Relaxed crystal structures

GaGeSe (R-3m), relaxed in r2SCANh:
{"group": "R-3m", "cell": {"a": 3.873, "c": 34.296}, "sites": [["Ga", "6c", 0, 0, 0.25], ["Ge", "6c", 0, 0, 0.1793], ["Se", "6c", 0, 0, 0.3849]]}
